Relaxed structures: amorphous Si74B26 oxynitride with 63% N

A learned potential made each cell by melting and quenching, and DFT then relaxed it at 0 K.

A cell of the glass, with its volume free (B10N36O21Si30), relaxed in r2SCAN+rVV10:
97
Lattice="10.2199 0 0 0 10.2199 0 0 0 10.2199" pbc="T T T"
N 4.846 5.472 0.001
N 8.976 3.504 0.112
N 7.693 6.881 0.099
N 9.859 0.961 0.447
O 2.359 8.959 0.527
Si 3.54 10.051 0.787
N 2.897 6.267 0.909
N 0.192 5.243 1.022
Si 1.214 6.613 1.003
B 8.109 7.815 1.009
N 9.411 8.6 0.993
O 4.946 9.28 1.066
B 7.982 3.368 1.226
Si 2.251 2.42 1.28
N 6.788 4.21 1.306
O 3.35 3.596 1.51
Si 4.003 5.118 1.515
N 2.98 0.956 1.976
Si 9.693 1.458 2.045
N 8.274 2.388 2.234
N 0.733 2.642 2.153
N 7.533 8.495 2.214
B 8.847 9.187 2.213
Si 6.036 9.293 2.289
Si 0.322 4.28 2.444
O 6.319 0.65 2.523
B 5.995 4.313 2.638
O 1.146 7.087 2.59
N 9.454 0.04 3.02
N 4.951 5.388 2.966
Si 7.068 1.856 3.3
N 1.654 4.8 3.408
B 1.848 6.218 3.401
O 9.32 4.596 3.54
N 6.054 3.196 3.614
O 5.174 8.771 3.596
Si 3.006 0.912 3.696
O 2.4 2.282 4.268
O 4.454 0.666 4.443
N 2.682 6.697 4.468
O 2.101 10.042 4.471
B 5.058 9.659 4.63
Si 9.084 0.128 4.7
N 7.74 1.24 4.784
Si 2.202 3.786 4.78
Si 4.212 5.838 4.792
Si 9.778 4.836 5.062
O 8.761 8.814 5.133
Si 5.347 3.401 5.191
N 3.781 4.199 5.245
O 10.157 6.631 5.24
O 6.03 4.807 5.661
Si 1.585 7.114 5.71
N 0.818 3.965 5.828
O 5.616 9.336 5.828
N 0.06 0.51 5.885
N 7.299 6.858 5.86
B 7.133 1.413 6.09
Si 8.833 7.52 6.061
Si 1.68 10.157 6.069
N 8.687 4.477 6.306
N 4.542 6.902 6.302
N 5.982 2.284 6.362
Si 5.987 7.847 6.452
N 2.066 8.561 6.545
Si 7.22 5.295 6.639
N 7.802 0.65 7.157
N 1.835 6.245 7.168
O 2.229 0.915 7.278
Si 10.003 3.845 7.311
Si 9.489 0.776 7.375
Si 3.205 7.343 7.371
N 9.249 7.264 7.694
Si 5.45 2.295 8.041
N 9.892 2.306 8.017
N 6.619 8.327 7.978
O 3.87 2.69 8.078
N 6.975 5.532 8.299
Si 0.514 6.499 8.293
Si 6.878 9.986 8.327
O 5.616 0.74 8.481
O 9.976 9.866 8.473
Si 2.744 1.67 8.648
N 0.014 4.9 8.689
Si 7.672 7.076 8.686
N 3.52 7.551 9.024
O 6.185 3.265 9.093
O 3.504 0.621 9.615
Si 10.16 2.332 9.72
N 1.053 7.342 9.665
B 2.305 8.06 9.729
O 7.715 9.935 9.709
N 1.697 2.425 9.824
Si 6.347 4.786 9.808
B 3.828 6.454 9.986
Si 9.325 9.765 9.986
B 9.786 4.668 10.067

A cell of the glass, with its volume free (B11N37O23Si31), relaxed in r2SCAN+rVV10:
102
Lattice="10.8681 0 0 0 10.8681 0 0 0 10.8681" pbc="T T T"
Si 8.107 5.728 0.106
O 1.291 1.335 0.154
Si 2.102 2.776 0.184
O 6.702 4.99 0.186
N 6.761 9.714 0.211
N 0.82 9.528 0.422
Si 5.318 5.965 0.491
Si 1.213 7.765 0.507
Si 6.578 8.054 0.479
N 0.873 3.953 0.644
N 8.21 7.304 0.575
B 10.329 9.999 0.743
N 4.04 4.979 1.017
O 7.57 0.975 1.234
N 3.47 2.423 1.259
B 6.997 10.589 1.324
O 2.656 7.988 1.399
N 3.127 10.698 1.354
B 4.229 3.606 1.643
N 0.065 6.876 1.565
N 5.777 7.17 1.709
B 3.709 1.067 1.773
Si 9.481 7.659 1.789
Si 0.595 5.198 1.917
N 9.597 9.384 1.855
B 3.384 5.592 2.241
O 2.094 5.54 2.438
Si 2.946 9.271 2.358
N 6.792 9.985 2.645
O 4.702 0.899 2.827
N 4.991 3.623 2.845
N 10.532 4.586 3.128
Si 8.403 9.539 3.064
Si 5.092 7.385 3.265
N 8.568 7.73 3.298
N 4.372 8.959 3.295
N 4.221 5.947 3.406
O 1.829 9.482 3.511
Si 5.375 10.308 3.613
B 4.995 4.769 3.743
Si 5.401 2.271 3.797
N 6.992 1.937 4.025
B 7.514 7.318 3.968
O 1.927 3.499 4.461
Si 0.355 4.028 4.484
N 8.56 10.364 4.488
O 10.849 10.86 4.543
N 6.316 7.26 4.569
O 2.324 0.912 4.76
Si 1.514 10.424 4.784
O 5.681 4.647 4.903
Si 7.333 0.608 4.952
N 4.333 2.319 5.173
B 9.838 10.236 5.16
N 5.692 10.795 5.206
Si 2.649 2.383 5.406
O 8.271 4.177 5.369
N 10.645 3.786 5.974
Si 6.782 4.194 6.005
B 9.278 3.658 6.179
O 1.652 9.687 6.223
Si 5.225 1.385 6.294
N 9.898 9.439 6.345
Si 6.455 7.143 6.368
O 7.494 8.364 6.534
N 7.764 0.52 6.662
N 6.429 2.62 6.748
O 6.866 5.644 6.848
Si 8.296 9.714 6.976
B 7.667 1.958 7.068
N 2.263 2.523 7.089
Si 0.499 8.955 7.129
O 5.173 7.49 7.241
N 8.777 2.839 7.319
O 0.978 7.432 7.323
N 4.436 0.922 7.729
O 2.254 5.317 7.974
Si 1.765 3.792 8.201
O 10.274 0.89 8.271
Si 3.028 1.66 8.413
Si 9.866 2.44 8.503
Si 1.887 6.821 8.576
O 3.23 7.8 8.707
O 0.256 9.45 8.666
N 8.347 9.651 8.676
B 4.256 10.686 8.655
N 0.168 3.634 8.81
Si 4.812 8 8.752
N 5.31 9.684 8.842
Si 9.888 10.396 9.084
N 2.957 0.107 9.341
Si 6.877 10.227 9.416
N 2.722 2.994 9.465
O 7.232 0.959 9.588
N 1.232 6.808 10.069
N 5.6 7.211 10.11
N 9.25 2.601 10.191
Si 10.461 3.814 10.404
O 9.484 5.122 10.634
Si 8.432 1.243 10.728
N 9.637 10.851 10.698
Si 2.028 10.751 10.835
